Relaxed structures from a DFT study of the aqueous cleavage of the Ga-O bond of GaF2(H2O)-OGa(OH)2(H2O) (a cluster model of Ga2O3) by water; 3 further explicit waters, hydrolysis

They can include metastable forms and fragments. Learned potentials proposed many of the starting structures.

The reactants' complex (2 F, 2 Ga, 14 H and 9 O atoms, singlet), relaxed in B3LYP-D4 in a continuum of water:
27
pbc="F F F"
O 1.21 1.616 0.047
Ga -0.644 1.722 -0.116
O -1.493 3.276 0.337
O -1.221 1.072 -1.77
O -0.991 0.242 1.036
Ga -0.561 -1.66 0.629
O -1.746 -1.453 -1.065
F -2.029 -2.173 1.668
F -0.108 -3.396 0.133
O 2.017 0.603 2.426
O 0.698 -1.665 2.238
O 1.065 -1.012 -0.471
O 0.549 -0.533 -3.07
H 1.718 2.229 -0.504
H -1.072 3.703 1.098
H 1.765 1.086 1.597
H -1.869 1.637 -2.217
H -1.676 -0.525 -1.436
H -1.492 -2.052 -1.786
H 1.354 -2.38 2.198
H 1.687 1.151 3.155
H 1.218 -0.805 2.343
H -1.845 0.279 1.492
H 1.333 -0.076 -0.267
H 1.289 -0.066 -3.486
H -0.068 0.173 -2.755
H 0.91 -0.994 -1.455

The products' complex (2 F, 2 Ga, 14 H and 9 O atoms, singlet), relaxed in B3LYP-D4 in a continuum of water:
27
pbc="F F F"
O 0.699 2.15 -1.977
Ga 1.786 1.081 -0.923
O 1.407 -0.625 -1.549
O 3.586 1.388 -0.815
O 1.012 1.263 0.844
Ga -2.171 0.023 -0.302
O -1.624 1.015 -2.01
F -3.824 -0.186 -1.061
F -2.689 -0.952 1.26
O 1.433 -0.826 2.371
O -0.898 -1.385 -0.765
O -1.543 1.496 0.66
O -0.63 -2.504 1.687
H 0.652 3.068 -1.672
H 0.026 -1.081 -1.111
H 0.733 -1.492 2.166
H 3.784 2.244 -0.406
H -0.719 1.484 -2.012
H -1.666 0.482 -2.82
H -0.007 1.384 0.802
H 2.27 -1.257 2.139
H -0.718 -1.978 0.008
H 1.189 0.466 1.44
H -1.884 1.466 1.567
H 2.066 -1.283 -1.282
H -0.78 -3.415 1.981
H -1.491 -2.027 1.777
